Relaxed point defects in Zr3Ta2C5 (R-3m)

Each is one defect in a periodic cell, named by the atoms that it adds and removes. Nearby atoms may have rearranged, and its site needn't be the most stable one. Unless it was free, the lattice is the bulk crystal's, which may come from another functional.

One interstitial O atom (C35OTa14Zr21), relaxed in PBEsol with the lattice free:
71
Lattice="8.0874 2.7976 0.0036 1.6111 8.4112 0.0013 -16.1585 -18.6803 13.2765" pbc="T T T"
Zr 6.471 5.612 0.007
Zr 4.85 8.419 0.005
C 1.618 0.94 1.379
C 4.854 0.943 1.385
C -0.004 3.749 1.383
C 3.232 3.745 1.385
C 6.471 3.744 1.377
C 1.614 6.545 1.378
C 4.849 6.552 1.381
Ta -1.605 -0.909 2.622
Ta 1.623 -0.919 2.617
Ta 0.014 1.873 2.613
Ta 3.242 1.878 2.628
Ta 1.613 4.665 2.607
Ta 4.842 4.691 2.604
Ta 6.472 7.489 2.625
C 0.01 0.015 3.796
C -1.612 -2.809 3.864
C 1.624 -2.812 3.859
C -3.246 0.017 3.863
C 3.224 0.009 3.872
C -1.633 2.832 3.862
C 1.612 2.798 3.873
Zr 0.037 -1.97 5.202
Zr -1.701 1.032 5.195
Zr -1.617 -4.673 5.284
Zr -4.86 -4.644 5.287
Zr -3.267 -1.882 5.256
Zr 1.617 0.947 5.279
Zr 3.229 3.729 5.274
O -0.608 -0.335 6.244
C -4.848 -6.533 6.63
C -3.227 -3.72 6.642
C 0.012 -3.73 6.635
C -4.859 -0.929 6.635
C -1.591 -6.43 6.67
C -6.372 -3.757 6.67
C -1.728 -0.993 6.695
Zr -8.086 -8.39 8.005
Zr -4.889 -8.391 8.042
Zr -6.461 -5.582 7.997
Zr -3.221 -5.605 8.001
Zr -4.841 -2.796 8.002
Zr -1.626 -2.831 8.046
Zr -9.661 -11.18 8.154
C -8.067 -10.262 9.434
C -4.84 -10.271 9.41
C -9.692 -7.464 9.417
C -6.464 -7.455 9.416
C -3.231 -7.465 9.422
C -8.08 -4.657 9.424
C -4.843 -4.661 9.417
Ta -12.931 -14.933 10.65
Ta -8.069 -6.523 10.647
Ta -11.312 -12.133 10.668
Ta -8.061 -12.147 10.669
Ta -9.694 -9.301 10.668
Ta -6.46 -9.344 10.661
Ta -4.833 -6.53 10.652
C -11.312 -14.002 11.894
C -8.074 -14.003 11.895
C -12.925 -11.193 11.894
C -9.689 -11.202 11.904
C -6.455 -11.198 11.897
C -11.312 -8.394 11.895
C -8.075 -8.395 11.898
Zr -14.537 -15.87 13.269
Zr -11.304 -15.869 13.274
Zr -12.928 -13.063 13.276
Zr -8.076 -10.264 13.276
Zr -6.46 -7.462 13.268
